Relaxed structures from a DFT study of these cases:
- SiH2I2 adsorbed on a full inhibitor layer of butanethiol (bound by BuSH → C4H9S* + ½ H2; 5.6 per nm²) on bare TiN(100)
- the reaction [C4H9S]* + SiH2I2 → I* + [C4H9S]SiH2I at a full inhibitor layer of butanethiol (bound by BuSH → C4H9S* + ½ H2; 5.6 per nm²) on bare TiN(100)
- SiH2I2 adsorbed on a full inhibitor layer of butanethiol (bound by BuSH → C4H9S* + ½ H2; 5.6 per nm²), less one molecule per cell, on bare TiN(100)
- the reaction SiH2I2 → SiH2I* + I* at a full inhibitor layer of butanethiol (bound by BuSH → C4H9S* + ½ H2; 5.6 per nm²), less one molecule per cell, on bare TiN(100)
- the reaction [C4H9S]* + SiH2I2 → I* + [C4H9S]SiH2I* at a full inhibitor layer of butanethiol (bound by BuSH → C4H9S* + ½ H2; 5.6 per nm²), less one molecule per cell, on bare TiN(100)

They can include metastable forms and reference structures, such as a clean host or a free molecule. Learned potentials proposed many of the starting structures, and made any amorphous part.

A slab (C36H83I2N80S9SiTi80), relaxed in r2SCAN+rVV10 with the first 80 atoms held:
291
Lattice="13.3585 0 0 0 13.3585 0 0 0 30" pbc="T T F"
N 0 0 6
N 6.679 0 6
Ti 4.676 0.668 6
Ti 11.355 0.668 6
N 2.672 1.336 6
N 9.351 1.336 6
Ti 0.668 2.004 6
Ti 7.347 2.004 6
N 5.343 2.672 6
N 12.023 2.672 6
Ti 3.34 3.34 6
Ti 10.019 3.34 6
N 1.336 4.008 6
N 8.015 4.008 6
Ti 6.011 4.676 6
Ti 12.691 4.676 6
N 4.008 5.343 6
N 10.687 5.343 6
Ti 2.004 6.011 6
Ti 8.683 6.011 6
N 0 6.679 6
N 6.679 6.679 6
Ti 4.676 7.347 6
Ti 11.355 7.347 6
N 2.672 8.015 6
N 9.351 8.015 6
Ti 0.668 8.683 6
Ti 7.347 8.683 6
N 5.343 9.351 6
N 12.023 9.351 6
Ti 3.34 10.019 6
Ti 10.019 10.019 6
N 1.336 10.687 6
N 8.015 10.687 6
Ti 6.011 11.355 6
Ti 12.691 11.355 6
N 4.008 12.023 6
N 10.687 12.023 6
Ti 2.004 12.691 6
Ti 8.683 12.691 6
Ti 0 0 8.112
Ti 6.679 0 8.112
N 4.676 0.668 8.112
N 11.355 0.668 8.112
Ti 2.672 1.336 8.112
Ti 9.351 1.336 8.112
N 0.668 2.004 8.112
N 7.347 2.004 8.112
Ti 5.343 2.672 8.112
Ti 12.023 2.672 8.112
N 3.34 3.34 8.112
N 10.019 3.34 8.112
Ti 1.336 4.008 8.112
Ti 8.015 4.008 8.112
N 6.011 4.676 8.112
N 12.691 4.676 8.112
Ti 4.008 5.343 8.112
Ti 10.687 5.343 8.112
N 2.004 6.011 8.112
N 8.683 6.011 8.112
Ti 0 6.679 8.112
Ti 6.679 6.679 8.112
N 4.676 7.347 8.112
N 11.355 7.347 8.112
Ti 2.672 8.015 8.112
Ti 9.351 8.015 8.112
N 0.668 8.683 8.112
N 7.347 8.683 8.112
Ti 5.343 9.351 8.112
Ti 12.023 9.351 8.112
N 3.34 10.019 8.112
N 10.019 10.019 8.112
Ti 1.336 10.687 8.112
Ti 8.015 10.687 8.112
N 6.011 11.355 8.112
N 12.691 11.355 8.112
Ti 4.008 12.023 8.112
Ti 10.687 12.023 8.112
N 2.004 12.691 8.112
N 8.683 12.691 8.112
Ti 4.694 0.657 10.213
Ti 11.374 0.671 10.22
N 2.678 1.336 10.234
Ti 0.653 1.998 10.21
Ti 7.363 2.024 10.242
Ti 10.024 3.322 10.247
Ti 5.997 4.66 10.246
Ti 12.699 4.685 10.224
N 10.681 5.347 10.239
Ti 1.983 6.004 10.24
Ti 8.665 6.024 10.212
Ti 4.681 7.335 10.241
Ti 11.338 7.373 10.222
Ti 0.677 8.689 10.226
Ti 7.33 8.679 10.237
Ti 3.333 10.001 10.232
Ti 10.023 10.033 10.223
Ti 12.677 11.345 10.232
Ti 6.027 11.356 10.224
Ti 2.017 12.665 10.205
Ti 8.675 12.7 10.244
N 6.686 0.012 10.267
N 9.362 1.332 10.279
N 5.343 2.667 10.274
N 12.026 2.679 10.261
Ti 3.34 3.361 10.257
N 1.33 4.002 10.274
N 8.017 4.015 10.277
N 3.994 5.345 10.282
N 6.672 6.669 10.273
N 13.344 6.692 10.266
N 2.673 7.999 10.273
N 9.338 8.032 10.262
N 5.336 9.352 10.269
N 12.024 9.351 10.265
N 1.331 10.685 10.264
N 8.019 10.684 10.268
N 4.019 12.005 10.257
N 10.683 12.036 10.269
N 0.012 13.342 10.262
N 4.623 0.62 12.248
N 11.444 0.693 12.25
Ti 2.692 1.334 12.213
N 0.713 1.936 12.241
Ti 10.678 5.349 12.222
N 8.726 6.056 12.239
N 2.079 12.699 12.225
N 7.422 2.039 12.296
N 5.941 4.64 12.311
N 12.651 4.744 12.288
N 1.909 5.982 12.296
N 11.276 7.341 12.277
N 4.725 7.371 12.275
N 0.718 8.709 12.266
N 7.277 8.653 12.293
N 3.274 9.98 12.291
N 10.075 10.058 12.256
N 12.63 11.329 12.296
N 6.072 11.385 12.255
N 8.619 12.667 12.295
Ti 6.669 0.039 12.366
Ti 9.39 1.337 12.387
Ti 5.348 2.664 12.386
Ti 12.062 2.667 12.376
N 3.325 3.327 12.443
N 10.038 3.348 12.423
Ti 1.276 3.999 12.361
Ti 8.024 4.026 12.395
Ti 3.971 5.335 12.401
Ti 6.693 6.646 12.375
Ti 13.326 6.723 12.367
Ti 2.686 7.982 12.368
Ti 9.327 8.061 12.368
Ti 12.032 9.338 12.375
Ti 5.336 9.366 12.376
Ti 1.332 10.706 12.37
Ti 8.023 10.68 12.373
Ti 4.033 11.979 12.356
Ti 10.68 12.054 12.378
Ti 0.034 13.317 12.368
S 10.273 0.123 14.498
S 6.079 1.464 14.527
S 13.303 2.987 14.53
S 7.685 5.412 14.542
S 3.593 6.694 14.536
S 12.912 8.158 14.546
S 8.92 9.493 14.512
S 4.931 10.784 14.511
S 0.972 12.164 14.493
H 3.96 0.343 14.755
H 12.006 4.962 14.934
H 1.385 5.922 15.133
H 8.05 12.757 15.136
H 5.544 4.561 15.239
H 10.696 7.44 15.222
H 6.742 8.688 15.183
H 2.755 9.956 15.163
H 12.139 11.453 15.205
H 10.385 3.178 15.301
C 4.618 0.894 15.441
H 3.533 2.753 15.364
C 12.301 4.106 15.553
C 6.499 4.732 15.746
C 2.336 6.019 15.669
C 11.653 7.586 15.736
C 7.698 8.845 15.694
C 3.708 10.112 15.679
C 13.102 11.6 15.706
C 8.998 12.917 15.661
H 2.657 5.016 15.962
H 8.058 7.863 16.011
H 4.072 9.128 15.986
H 9.32 11.947 16.047
C 3.852 2.019 16.118
C 11.078 3.392 16.12
H 6.879 3.756 16.058
H 11.981 6.616 16.109
H 0.074 10.623 16.065
H 4.962 0.162 16.176
H 1.987 0.956 16.161
H 12.947 4.485 16.349
H 12.655 0.208 16.446
H 8.444 1.51 16.362
H 11.391 2.417 16.509
H 11.085 9.496 16.548
H 7.103 10.728 16.54
H 3.071 11.967 16.547
H 5.928 6.618 16.6
H 1.867 7.913 16.55
C 8.842 0.577 16.779
H 4.514 2.552 16.808
H 1.491 3.319 16.8
C 12.973 12.598 16.848
C 2.632 1.493 16.865
H 10.133 5.183 16.872
C 6.314 5.652 16.942
C 2.182 6.921 16.887
C 11.501 8.549 16.904
C 7.532 9.781 16.883
C 3.533 11.032 16.878
H 9.832 0.815 17.185
C 10.36 4.17 17.222
H 12.494 8.772 17.312
H 8.521 10.014 17.297
H 4.519 11.291 17.282
H 0.601 12.756 17.299
H 9.39 3.693 17.4
H 7.289 5.843 17.407
H 0.196 6.332 17.439
H 3.162 7.045 17.363
C 1.839 2.597 17.54
H 4.383 4.899 17.515
H 11.012 11.969 17.463
H 6.952 13.219 17.526
H 2.961 0.759 17.611
H 9.629 7.753 17.613
H 5.668 8.957 17.57
H 1.699 10.158 17.583
C 7.951 0.092 17.913
C 1.184 6.387 17.908
C 11.996 12.128 17.918
C 5.362 5.061 17.978
C 10.626 7.972 18.013
C 6.66 9.183 17.98
C 2.69 10.403 17.981
H 0.954 2.209 18.052
H 1.451 5.363 18.187
H 2.449 3.133 18.272
H 5.721 4.069 18.276
H 11.042 7.01 18.331
H 7.08 8.221 18.292
H 3.138 9.449 18.281
H 12.315 11.149 18.295
H 8.351 12.509 18.307
H 12.107 4.712 18.421
C 11.139 4.216 18.532
H 11.597 0.745 18.72
H 7.376 2.037 18.684
H 11.336 3.206 18.902
H 0.834 8.28 18.911
H 10.11 9.872 18.933
H 6.11 11.067 18.914
H 2.085 12.259 18.924
C 7.858 1.119 19.033
H 4.839 6.931 18.951
C 11.878 13.108 19.076
C 5.205 5.935 19.215
C 1.097 7.249 19.16
C 10.512 8.896 19.218
C 6.523 10.094 19.192
C 2.547 11.307 19.198
H 10.587 4.75 19.309
H 8.854 1.391 19.394
H 3.524 11.531 19.636
H 12.831 13.208 19.601
H 6.162 6.067 19.728
H 2.053 7.271 19.69
H 11.492 9.067 19.671
H 7.497 10.274 19.656
H 11.128 12.79 19.804
H 7.291 0.739 19.885
H 4.503 5.495 19.926
H 0.339 6.873 19.852
H 9.859 8.476 19.985
H 5.869 9.657 19.95
H 1.929 10.846 19.972
H 1.401 0.812 20.201
I 4.435 1.807 20.53
Si 2.091 1.665 21.184
I 0.974 3.832 21.217
H 2.025 1.096 22.543

A slab (C36H83I2N80S9SiTi80), relaxed in r2SCAN+rVV10 with the first 80 atoms held:
291
Lattice="13.3585 0 0 0 13.3585 0 0 0 30" pbc="T T F"
N 0 0 6
N 6.679 0 6
Ti 4.676 0.668 6
Ti 11.355 0.668 6
N 2.672 1.336 6
N 9.351 1.336 6
Ti 0.668 2.004 6
Ti 7.347 2.004 6
N 5.343 2.672 6
N 12.023 2.672 6
Ti 3.34 3.34 6
Ti 10.019 3.34 6
N 1.336 4.008 6
N 8.015 4.008 6
Ti 6.011 4.676 6
Ti 12.691 4.676 6
N 4.008 5.343 6
N 10.687 5.343 6
Ti 2.004 6.011 6
Ti 8.683 6.011 6
N 0 6.679 6
N 6.679 6.679 6
Ti 4.676 7.347 6
Ti 11.355 7.347 6
N 2.672 8.015 6
N 9.351 8.015 6
Ti 0.668 8.683 6
Ti 7.347 8.683 6
N 5.343 9.351 6
N 12.023 9.351 6
Ti 3.34 10.019 6
Ti 10.019 10.019 6
N 1.336 10.687 6
N 8.015 10.687 6
Ti 6.011 11.355 6
Ti 12.691 11.355 6
N 4.008 12.023 6
N 10.687 12.023 6
Ti 2.004 12.691 6
Ti 8.683 12.691 6
Ti 0 0 8.112
Ti 6.679 0 8.112
N 4.676 0.668 8.112
N 11.355 0.668 8.112
Ti 2.672 1.336 8.112
Ti 9.351 1.336 8.112
N 0.668 2.004 8.112
N 7.347 2.004 8.112
Ti 5.343 2.672 8.112
Ti 12.023 2.672 8.112
N 3.34 3.34 8.112
N 10.019 3.34 8.112
Ti 1.336 4.008 8.112
Ti 8.015 4.008 8.112
N 6.011 4.676 8.112
N 12.691 4.676 8.112
Ti 4.008 5.343 8.112
Ti 10.687 5.343 8.112
N 2.004 6.011 8.112
N 8.683 6.011 8.112
Ti 0 6.679 8.112
Ti 6.679 6.679 8.112
N 4.676 7.347 8.112
N 11.355 7.347 8.112
Ti 2.672 8.015 8.112
Ti 9.351 8.015 8.112
N 0.668 8.683 8.112
N 7.347 8.683 8.112
Ti 5.343 9.351 8.112
Ti 12.023 9.351 8.112
N 3.34 10.019 8.112
N 10.019 10.019 8.112
Ti 1.336 10.687 8.112
Ti 8.015 10.687 8.112
N 6.011 11.355 8.112
N 12.691 11.355 8.112
Ti 4.008 12.023 8.112
Ti 10.687 12.023 8.112
N 2.004 12.691 8.112
N 8.683 12.691 8.112
Ti 4.675 0.655 10.226
Ti 11.373 0.664 10.227
Ti 7.356 2 10.217
N 12.024 2.67 10.25
Ti 3.327 3.341 10.236
N 1.329 4.005 10.25
Ti 5.997 4.673 10.235
Ti 12.691 4.674 10.243
N 10.681 5.338 10.236
Ti 1.985 6.02 10.231
Ti 8.673 6.022 10.207
Ti 4.681 7.348 10.219
Ti 11.343 7.36 10.216
Ti 0.675 8.684 10.225
Ti 7.327 8.674 10.229
Ti 3.328 10.01 10.233
Ti 10.031 10.028 10.217
Ti 12.688 11.346 10.232
Ti 6.032 11.37 10.218
Ti 2.023 12.7 10.224
Ti 8.678 12.691 10.232
N 6.683 0.006 10.256
N 2.676 1.341 10.259
N 9.36 1.326 10.281
Ti 0.665 1.987 10.257
N 5.341 2.668 10.267
Ti 10.015 3.314 10.258
N 8.011 4.011 10.266
N 3.993 5.346 10.271
N 6.674 6.668 10.262
N 13.343 6.684 10.269
N 2.673 8.008 10.267
N 9.339 8.027 10.256
N 12.027 9.345 10.264
N 5.336 9.361 10.265
N 1.334 10.691 10.266
N 8.021 10.677 10.265
N 4.017 12.01 10.272
N 10.687 12.025 10.259
N 0.011 13.346 10.281
N 7.383 2.038 12.249
Ti 10.676 5.341 12.222
N 8.724 6.047 12.24
N 4.73 7.374 12.243
N 6.083 11.389 12.241
N 2.075 12.708 12.243
N 4.682 0.642 12.285
N 11.409 0.678 12.254
Ti 5.335 2.659 12.3
Ti 12.023 2.674 12.336
N 3.336 3.369 12.337
Ti 1.315 4.01 12.268
N 5.937 4.648 12.293
N 1.927 5.996 12.296
N 11.275 7.327 12.267
N 7.27 8.647 12.277
N 0.721 8.705 12.277
N 3.276 9.985 12.292
N 10.074 10.043 12.261
N 12.626 11.315 12.28
N 8.637 12.656 12.278
Ti 6.688 0.026 12.448
Ti 2.685 1.349 12.397
Ti 9.357 1.292 12.371
N 0.673 1.989 12.38
N 10.001 3.337 12.39
Ti 8.011 4.021 12.369
N 12.673 4.691 12.401
Ti 3.985 5.361 12.371
Ti 6.689 6.638 12.367
Ti 13.326 6.705 12.373
Ti 2.682 7.985 12.375
Ti 9.327 8.044 12.36
Ti 12.032 9.323 12.37
Ti 5.336 9.365 12.367
Ti 1.338 10.687 12.385
Ti 8.031 10.672 12.363
Ti 4.04 12.007 12.378
Ti 10.696 12.019 12.395
Ti 0.033 13.323 12.383
S 7.62 5.383 14.516
S 3.673 6.825 14.522
S 12.877 8.101 14.545
S 8.89 9.392 14.5
S 4.988 10.787 14.477
S 0.983 12.007 14.486
S 10.449 13.177 14.549
S 6.848 1.114 14.648
H 1.299 3.758 14.652
H 10.641 4.668 14.759
S 11.893 2.627 15.012
I 3.034 1.522 15.122
H 9.628 3.273 15.129
H 6.707 8.551 15.126
H 5.479 4.459 15.155
H 10.631 7.416 15.151
H 2.828 10.014 15.219
H 1.506 6.166 15.263
H 12.23 11.195 15.341
C 10.532 3.809 15.429
H 8.49 12.135 15.487
Si 0.179 3.833 15.629
C 7.658 8.7 15.649
C 6.427 4.642 15.674
H 13.063 5.218 15.743
C 11.583 7.509 15.686
C 3.801 10.164 15.699
C 2.469 6.271 15.767
C 13.225 11.369 15.763
H 5.205 13.201 15.826
H 8.023 7.711 15.936
C 9.483 12.384 15.866
H 6.83 3.668 15.959
H 11.877 6.514 16.02
H 4.165 9.184 16.013
C 6.154 0.288 16.115
H 2.792 5.289 16.128
H 0.262 10.399 16.076
H 9.979 11.439 16.1
H 6.82 12.833 16.406
H 1.925 8.197 16.525
H 3.266 12.067 16.535
H 5.744 6.465 16.578
H 11.004 9.374 16.583
H 7.01 10.53 16.564
H 12.668 13.265 16.601
H 8.838 0.821 16.825
H 9.724 5.128 16.834
H 5.334 2.103 16.892
C 10.438 4.295 16.862
C 6.215 5.528 16.893
C 2.333 7.26 16.917
C 11.44 8.42 16.897
C 7.48 9.589 16.871
C 3.696 11.119 16.878
C 13.186 12.354 16.924
C 9.425 13.294 17.083
H 11.389 4.728 17.189
H 4.704 11.344 17.243
H 0.85 12.66 17.17
H 10.436 0.291 17.305
C 5.949 1.274 17.254
H 7.192 5.794 17.317
H 3.327 7.489 17.317
H 12.435 8.644 17.297
H 8.464 9.846 17.276
H 4.419 4.525 17.539
H 6.91 1.708 17.558
H 9.008 2.868 17.573
H 0.462 6.471 17.625
H 9.595 7.556 17.606
H 5.66 8.667 17.563
H 1.862 10.315 17.645
H 10.674 2.437 17.921
I 0.804 3.055 17.87
C 9.974 3.277 17.888
H 11.502 11.448 17.908
C 5.377 4.845 17.967
C 1.444 6.732 18.037
C 10.592 7.792 17.999
C 6.648 8.925 17.963
C 2.865 10.548 18.018
H 4.313 0.198 18.101
H 7.856 12.218 18.103
H 7.115 7.974 18.241
C 12.515 11.776 18.163
H 5.885 3.929 18.278
H 11.038 6.835 18.292
H 3.299 9.595 18.335
C 8.847 12.622 18.325
C 5.256 0.627 18.448
H 1.87 5.799 18.414
H 13.051 10.872 18.477
H 9.468 11.758 18.588
H 5.861 13.148 18.816
H 4.61 6.645 18.918
H 0.815 8.642 18.871
H 2.349 12.448 18.933
H 11.961 0.332 19.018
H 10.001 9.64 18.973
H 6.004 10.742 18.963
C 5.135 5.725 19.186
C 1.262 7.7 19.198
C 10.468 8.685 19.225
C 6.49 9.793 19.203
C 2.76 11.477 19.219
H 8.118 1.06 19.3
H 4.299 2.393 19.256
C 9.849 3.908 19.268
H 9.143 4.743 19.253
C 12.466 12.768 19.316
C 8.758 0.203 19.52
C 4.972 1.598 19.585
H 10.814 4.295 19.606
H 11.452 8.904 19.648
H 7.463 10.025 19.646
H 0.115 13.041 19.638
H 6.081 6.013 19.655
H 2.22 7.939 19.668
H 3.741 11.654 19.667
H 9.743 0.587 19.793
H 4.536 5.205 19.938
H 5.889 2.068 19.951
H 9.5 3.186 20.008
H 0.613 7.27 19.964
H 9.864 8.215 20.004
H 5.886 9.294 19.964
H 2.111 11.053 19.99
H 11.936 12.357 20.179
H 4.501 1.089 20.429
H 8.343 13.055 20.394

A slab (C36H83I2N80S9SiTi80), relaxed in r2SCAN+rVV10 with the first 80 atoms held:
291
Lattice="13.3585 0 0 0 13.3585 0 0 0 30" pbc="T T F"
N 0 0 6
N 6.679 0 6
Ti 4.676 0.668 6
Ti 11.355 0.668 6
N 2.672 1.336 6
N 9.351 1.336 6
Ti 0.668 2.004 6
Ti 7.347 2.004 6
N 5.343 2.672 6
N 12.023 2.672 6
Ti 3.34 3.34 6
Ti 10.019 3.34 6
N 1.336 4.008 6
N 8.015 4.008 6
Ti 6.011 4.676 6
Ti 12.691 4.676 6
N 4.008 5.343 6
N 10.687 5.343 6
Ti 2.004 6.011 6
Ti 8.683 6.011 6
N 0 6.679 6
N 6.679 6.679 6
Ti 4.676 7.347 6
Ti 11.355 7.347 6
N 2.672 8.015 6
N 9.351 8.015 6
Ti 0.668 8.683 6
Ti 7.347 8.683 6
N 5.343 9.351 6
N 12.023 9.351 6
Ti 3.34 10.019 6
Ti 10.019 10.019 6
N 1.336 10.687 6
N 8.015 10.687 6
Ti 6.011 11.355 6
Ti 12.691 11.355 6
N 4.008 12.023 6
N 10.687 12.023 6
Ti 2.004 12.691 6
Ti 8.683 12.691 6
Ti 0 0 8.112
Ti 6.679 0 8.112
N 4.676 0.668 8.112
N 11.355 0.668 8.112
Ti 2.672 1.336 8.112
Ti 9.351 1.336 8.112
N 0.668 2.004 8.112
N 7.347 2.004 8.112
Ti 5.343 2.672 8.112
Ti 12.023 2.672 8.112
N 3.34 3.34 8.112
N 10.019 3.34 8.112
Ti 1.336 4.008 8.112
Ti 8.015 4.008 8.112
N 6.011 4.676 8.112
N 12.691 4.676 8.112
Ti 4.008 5.343 8.112
Ti 10.687 5.343 8.112
N 2.004 6.011 8.112
N 8.683 6.011 8.112
Ti 0 6.679 8.112
Ti 6.679 6.679 8.112
N 4.676 7.347 8.112
N 11.355 7.347 8.112
Ti 2.672 8.015 8.112
Ti 9.351 8.015 8.112
N 0.668 8.683 8.112
N 7.347 8.683 8.112
Ti 5.343 9.351 8.112
Ti 12.023 9.351 8.112
N 3.34 10.019 8.112
N 10.019 10.019 8.112
Ti 1.336 10.687 8.112
Ti 8.015 10.687 8.112
N 6.011 11.355 8.112
N 12.691 11.355 8.112
Ti 4.008 12.023 8.112
Ti 10.687 12.023 8.112
N 2.004 12.691 8.112
N 8.683 12.691 8.112
Ti 4.691 0.666 10.222
Ti 11.371 0.666 10.231
N 2.679 1.34 10.239
Ti 0.665 2.009 10.199
Ti 7.364 2.008 10.24
Ti 10.018 3.336 10.245
Ti 3.349 3.363 10.241
Ti 12.686 4.689 10.234
Ti 1.982 5.993 10.245
Ti 8.699 6.011 10.232
N 6.676 6.676 10.24
Ti 11.332 7.345 10.231
Ti 4.659 7.355 10.21
Ti 0.672 8.69 10.218
Ti 7.339 8.697 10.218
Ti 3.327 10.012 10.223
Ti 10.032 10.026 10.23
Ti 12.676 11.349 10.228
Ti 6.026 11.363 10.219
Ti 2.012 12.675 10.203
Ti 8.674 12.685 10.24
N 6.683 0.01 10.267
N 9.362 1.328 10.279
N 5.347 2.667 10.278
N 12.026 2.676 10.274
N 1.334 4.006 10.273
N 8.014 4.011 10.265
Ti 5.998 4.655 10.25
N 10.685 5.339 10.257
N 3.999 5.352 10.277
N 13.346 6.69 10.278
N 2.663 8.004 10.26
N 9.34 8.023 10.267
N 12.022 9.344 10.267
N 5.334 9.362 10.257
N 1.328 10.69 10.262
N 8.023 10.682 10.269
N 4.018 12.013 10.259
N 10.682 12.033 10.27
N 0.008 13.347 10.262
Ti 2.68 1.35 12.235
N 0.689 1.955 12.206
Ti 6.675 6.687 12.224
N 4.723 7.392 12.228
N 0.719 8.713 12.234
N 6.07 11.385 12.247
N 2.075 12.709 12.214
N 4.617 0.631 12.264
N 11.437 0.693 12.279
N 7.411 2.023 12.288
Ti 12.067 2.684 12.336
N 10.018 3.304 12.317
Ti 8.004 4.017 12.327
N 12.697 4.7 12.29
N 1.919 5.979 12.307
N 11.287 7.337 12.293
N 7.27 8.665 12.265
N 3.271 9.99 12.29
N 10.072 10.054 12.275
N 12.631 11.332 12.298
N 8.62 12.661 12.288
Ti 6.668 0.036 12.379
Ti 9.387 1.316 12.386
Ti 5.351 2.656 12.386
N 3.352 3.346 12.393
Ti 1.314 4.001 12.434
N 5.995 4.682 12.389
Ti 10.665 5.343 12.372
Ti 3.983 5.357 12.374
N 8.67 6.029 12.362
Ti 13.327 6.71 12.371
Ti 2.677 8.003 12.361
Ti 9.336 8.022 12.382
Ti 12.028 9.347 12.391
Ti 5.325 9.382 12.368
Ti 1.332 10.711 12.379
Ti 8.028 10.653 12.367
Ti 4.028 11.989 12.356
Ti 10.686 12.062 12.392
Ti 0.031 13.325 12.371
S 10.23 0.052 14.547
S 6.103 1.411 14.54
S 3.581 6.873 14.47
S 13 8.359 14.541
S 8.923 9.298 14.518
S 4.959 10.758 14.507
S 1.012 12.182 14.474
S 0.751 2.823 14.619
H 3.899 0.453 14.88
H 5.308 5.016 14.903
I 10.934 4.817 15.046
H 8.094 12.378 15.028
H 1.448 5.996 15.133
H 6.782 8.321 15.109
S 7.625 4.693 15.207
H 2.819 9.857 15.176
H 12.239 11.358 15.226
C 4.733 0.74 15.535
H 10.9 7.651 15.461
C 7.72 8.517 15.646
C 8.989 12.611 15.617
C 2.384 6.202 15.659
C 3.762 10.072 15.693
C 13.184 11.609 15.718
C 5.878 4.693 15.774
H 8.142 7.553 15.946
C 11.872 7.894 15.89
H 9.422 11.656 15.927
H 5.607 3.663 15.981
H 2.793 5.245 15.993
H 4.174 9.116 16.021
H 5.108 13.174 15.978
H 0.235 10.684 16.128
H 3.773 2.564 16.166
H 0.206 4.597 16.156
H 12.549 0.193 16.332
C 0.588 3.586 16.277
H 12.279 6.969 16.301
H 8.083 0.983 16.456
H 12.184 2.405 16.506
H 1.622 8.023 16.488
H 6.986 10.333 16.501
H 3.004 11.893 16.521
C 4.265 1.696 16.622
H 5.051 6.476 16.634
H 11.198 9.799 16.627
H 9.54 2.776 16.663
H 1.585 3.648 16.718
C 8.626 0.109 16.817
C 2.159 7.137 16.84
C 7.481 9.421 16.848
C 12.986 12.663 16.792
Si 8.375 3.631 16.914
C 3.537 11.006 16.871
C 5.638 5.616 16.971
C 11.698 8.903 17.006
H 2.405 0.736 17.094
C 12.996 2.765 17.145
H 5.138 2.07 17.167
H 3.128 7.485 17.21
H 0.607 12.961 17.185
H 9.54 0.471 17.302
H 6.584 6.031 17.322
H 8.451 9.727 17.255
H 4.508 11.347 17.251
H 6.874 12.34 17.339
H 7.214 2.864 17.407
H 12.672 9.217 17.395
H 0.159 1.877 17.511
C 3.325 1.027 17.614
H 0.434 6.117 17.635
H 5.694 8.452 17.557
H 1.811 9.967 17.621
H 11.127 11.898 17.557
H 9.917 7.938 17.711
H 3.968 4.551 17.819
C 7.769 12.729 17.836
C 12.11 12.188 17.945
H 3.791 0.104 17.966
H 12.083 4.53 17.978
C 1.404 6.478 17.989
C 6.663 8.77 17.957
C 2.765 10.342 18.005
C 4.938 4.941 18.144
C 10.872 8.279 18.126
H 8.317 11.853 18.2
C 12.384 3.534 18.32
H 1.959 5.589 18.305
H 7.17 7.858 18.288
H 3.321 9.461 18.344
H 12.544 11.282 18.38
H 2.513 2.83 18.52
H 5.52 4.069 18.462
H 11.377 7.371 18.477
H 11.473 0.785 18.638
H 11.45 3.038 18.602
H 6.715 1.063 18.695
C 3 1.899 18.816
I 8.928 5.061 18.855
H 0.604 8.272 18.918
H 5.917 10.597 18.87
H 1.906 12.127 18.898
C 7.36 0.242 19.016
H 4.218 6.786 19.033
H 10.107 10.122 18.988
C 11.939 13.238 19.032
C 1.188 7.39 19.19
C 6.444 9.683 19.156
C 2.507 11.262 19.19
C 4.757 5.882 19.326
C 10.618 9.208 19.304
H 3.909 2.162 19.365
H 0.839 4.157 19.36
H 12.906 0.168 19.455
H 8.235 0.682 19.503
H 2.329 1.385 19.508
C 13.255 3.648 19.562
H 2.136 7.738 19.605
H 7.397 9.98 19.603
H 3.444 11.637 19.612
H 5.727 6.191 19.722
H 11.554 9.507 19.783
H 11.315 12.867 19.849
H 6.815 13.023 19.766
H 5.854 9.185 19.928
H 0.135 2.659 19.96
H 0.649 6.866 19.982
H 1.972 10.737 19.984
H 4.198 5.407 20.134
H 9.997 8.723 20.061
H 12.739 4.206 20.346
